Relaxed structures: P63/mmc RhTe(10-10) on Fm-3m Ag(110)

1 cell of RhTe(10-10) on 2 of Ag(110), with [1-210] along [001]; the film is strained by +1.9% and +1.4% in the plane and −1.8% along its normal. The learned potential PET-MAD placed the film on the substrate, for up to three pairs of terminations. DFT then relaxed up to 6 Å on each side of the interface, with the rest of the substrate held and the rest of the film rigid, and the same atoms of each slab alone.

The strained slab of P63/mmc RhTe(10-10) alone (8 Rh and 8 Te atoms), relaxed in r2SCAN+rVV10:
16
Lattice="0 4.0827 0 -5.7737 0 0 0 0 25.6" pbc="T T F"
Te -0.632 2.029 6.673
Rh -4.997 4.072 7.851
Rh -2.042 4.067 7.851
Te -3.519 2.029 8.751
Te -0.633 4.072 10.036
Rh -4.967 2.031 11.097
Rh -2.073 2.031 11.099
Te -3.52 4.073 12.211
Te -0.631 2.031 13.387
Rh -4.966 4.069 14.529
Rh -2.076 4.073 14.528
Te -3.518 2.028 15.555
Te -0.629 4.068 16.86
Rh -4.903 2.019 17.759
Rh -2.132 2.03 17.756
Te -3.517 4.068 18.955
